Relaxed crystal structures

CsHg3Bi (Cmcm), relaxed in r2SCAN+rVV10:
{"group": "Cmcm", "cell": {"a": 7.638, "b": 11.616, "c": 7.384}, "sites": [["Cs", "4c", 0, 0.2402, 0.25], ["Hg", "4c", 0, 0.8989, 0.25], ["Hg", "8e", 0.2632, 0, 0], ["Bi", "4c", 0, 0.6425, 0.25]]}

Pd3AgBi (P21/m), relaxed in r2SCAN+rVV10:
{"group": "P2_1/m", "cell": {"a": 5.079, "b": 4.649, "c": 7.606, "beta": 108.55}, "sites": [["Pd", "2e", 0.0345, 0.25, 0.3974], ["Pd", "2e", 0.4278, 0.25, 0.2006], ["Pd", "2e", 0.8361, 0.25, 0.9952], ["Ag", "2e", 0.6319, 0.25, 0.5876], ["Bi", "2e", 0.2316, 0.25, 0.8012]]}

Pd3AgBi (Cm), relaxed in r2SCAN+rVV10:
{"group": "Cm", "cell": {"a": 9.435, "b": 4.195, "c": 6.652, "beta": 139.54}, "sites": [["Bi", "2a", 0, 0, 0], ["Ag", "2a", 0.4104, 0, 0.2298], ["Pd", "2a", 0.6096, 0, 0.8131], ["Pd", "2a", 0.2021, 0, 0.6134], ["Pd", "2a", 0.8042, 0, 0.4107]]}

Pd3AgBi (P21/m), relaxed in PBEsol:
{"group": "P2_1/m", "cell": {"a": 5.048, "b": 4.631, "c": 7.603, "beta": 108.69}, "sites": [["Pd", "2e", 0.0331, 0.25, 0.3969], ["Pd", "2e", 0.4242, 0.25, 0.2017], ["Pd", "2e", 0.836, 0.25, 0.996], ["Ag", "2e", 0.6326, 0.25, 0.5878], ["Bi", "2e", 0.2337, 0.25, 0.8014]]}

Na3HgBi (P21/m), relaxed in r2SCAN+rVV10:
{"group": "P2_1/m", "cell": {"a": 6.194, "b": 5.276, "c": 8.654, "beta": 108.16}, "sites": [["Na", "2e", 0.1694, 0.25, 0.0819], ["Na", "2e", 0.322, 0.25, 0.5175], ["Na", "2e", 0.7902, 0.25, 0.2876], ["Hg", "2e", 0.5303, 0.25, 0.915], ["Bi", "2e", 0.8705, 0.25, 0.7014]]}

Na3HgBi (R3m), relaxed in r2SCAN+rVV10:
{"group": "R3m", "cell": {"a": 5.329, "c": 16.012}, "sites": [["Na", "3a", 0, 0, 0], ["Na", "3a", 0, 0, 0.3982], ["Na", "3a", 0, 0, 0.5831], ["Hg", "3a", 0, 0, 0.2132], ["Bi", "3a", 0, 0, 0.786]]}

CsHg3Bi (I4mm), relaxed in r2SCAN+rVV10:
{"group": "I4mm", "cell": {"a": 5.245, "c": 11.943}, "sites": [["Cs", "2a", 0, 0, 0], ["Hg", "4b", 0, 0.5, 0.2567], ["Hg", "2a", 0, 0, 0.3755], ["Bi", "2a", 0, 0, 0.6231]]}
